Relaxed structures from a DFT study of the aqueous cleavage of the Si-O bond of Si(OH)3-OSiF3 (a cluster model of SiO2) by water (helped by H3PO4); 3 further explicit waters

They can include metastable forms and fragments. Learned potentials proposed many of the starting structures.

The reactants' complex (3 F, 14 H, 12 O, 1 P and 2 Si atoms, singlet), relaxed in B3LYP-D4 in a continuum of water:
32
pbc="F F F"
O 1.565 3.659 0.568
Si 1.061 2.112 0.57
O 1.438 1.536 2.032
O -0.519 2.051 0.188
O 1.89 1.257 -0.572
Si 2.219 0.344 -1.811
F 0.961 -0.103 -2.661
F 3.041 -0.951 -1.415
F 3.151 1.134 -2.83
O -1.213 2.294 -2.492
O 0.474 -1.457 -0.1
P -1.101 -1.513 -0.008
O -1.483 -2.769 0.861
O -1.572 -1.917 -1.429
O -1.686 -0.245 0.52
O -2.31 -0.112 -3.041
O 1.526 -1.156 2.282
O -0.626 -2.499 3.362
H 1.314 4.246 -0.16
H 1.486 0.558 2.182
H -0.997 1.174 0.32
H -0.989 2.301 -1.534
H -1.828 3.034 -2.613
H 0.945 -1.377 0.788
H -1.208 -2.703 1.825
H -1.874 -1.151 -2.065
H -1.936 0.788 -2.833
H -3.273 -0.007 -3.013
H 0.846 -1.622 2.825
H 2.377 -1.576 2.482
H -1.227 -2 3.94
H -0.451 -3.331 3.831

The products' complex (3 F, 14 H, 12 O, 1 P and 2 Si atoms, singlet), relaxed in B3LYP-D4 in a continuum of water:
32
pbc="F F F"
O -0.893 -1.073 0.975
Si 0.51 -1.78 0.497
O 0.125 -2.915 -0.629
O 1.558 -0.762 -0.196
O 0.188 0.791 2.692
Si 1.294 0.411 3.759
F 1.574 1.569 4.815
F 0.837 -0.848 4.608
F 2.715 0.076 3.131
O 1.167 -2.442 1.839
O -1.504 2.579 -0.502
P 0.08 2.576 -0.411
O 0.56 2.582 1.014
O 0.469 4.016 -0.979
O 0.64 1.477 -1.294
O -2.525 0.129 -0.821
O -0.891 0.175 -2.849
O 0.071 -2.144 -3.255
H -0.765 -0.392 1.673
H -0.43 -3.67 -0.382
H 1.235 0.087 -0.607
H 0.144 -2.52 -2.345
H 2.096 -2.717 1.834
H -1.94 1.683 -0.588
H 0.334 1.547 1.974
H 0.239 4.156 -1.914
H -2.055 -0.407 -0.133
H -3.47 -0.077 -0.761
H -1.648 0.042 -2.197
H -0.216 0.727 -2.299
H 0.976 -2.122 -3.604
H -0.475 -0.755 -3.04

An intermediate (3 F, 14 H, 12 O, 1 P and 2 Si atoms, singlet), relaxed in B3LYP-D4 in a continuum of water:
32
pbc="F F F"
O -0.456 1.208 1.931
Si -1.407 0.229 0.976
O -2.895 -0.244 1.508
O -0.687 -0.574 -0.279
O -2.036 1.528 0.025
Si -3.366 1.982 -0.675
F -4.116 0.82 -1.461
F -4.442 2.595 0.323
F -3.078 3.119 -1.749
O 2.327 0.756 -1.405
O 2.821 -3.872 0.347
P 2.218 -2.546 0.107
O 1.972 -1.718 1.431
O 3.14 -1.669 -0.82
O 0.805 -2.677 -0.582
O -0.655 -1.275 2.075
O -0.155 0.709 -2.595
O 2.242 0.781 1.361
H -0.608 2.155 1.787
H -2.961 -1.05 2.039
H -0.611 -0.075 -1.13
H 1.466 0.788 -1.888
H 2.954 1.274 -1.933
H 0.199 -1.875 -0.466
H 2.156 -0.684 1.4
H 2.806 -0.75 -1.079
H -0.734 -1.162 3.038
H 0.293 -1.508 1.904
H -0.555 1.568 -2.808
H -0.245 0.176 -3.401
H 2.281 0.955 0.392
H 1.329 1.038 1.627

An intermediate (3 F, 14 H, 12 O, 1 P and 2 Si atoms, singlet), relaxed in B3LYP-D4 in a continuum of water:
32
pbc="F F F"
O -0.799 -1.419 1.29
Si 0.83 -0.998 1.483
O 1.822 -1.516 2.721
O 1.461 -0.011 0.264
O 1.27 -2.413 0.485
Si 0.585 -3.713 -0.053
F 1.656 -4.697 -0.708
F -0.153 -4.588 1.059
F -0.503 -3.487 -1.196
O 0.329 0.382 2.5
O -2.076 2.014 -0.681
P -1.053 2.645 0.336
O -1.296 2.066 1.748
O -1.57 4.135 0.482
O 0.366 2.531 -0.12
O 0.86 2.074 -2.742
O 0.713 -0.387 -2.135
O -1.714 -0.553 -1.148
H -1.408 -0.958 1.887
H 2.327 -2.314 2.511
H 1.215 0.94 0.309
H -0.267 -0.52 -1.945
H -0.572 1.342 2.096
H -1.953 1.032 -0.88
H 1.03 0.774 3.04
H -1.55 4.664 -0.335
H 1.75 2.374 -2.986
H 0.718 2.378 -1.808
H 0.803 0.582 -2.493
H 1.118 -0.331 -1.184
H -1.488 -0.969 -0.277
H -2.453 -1.061 -1.519
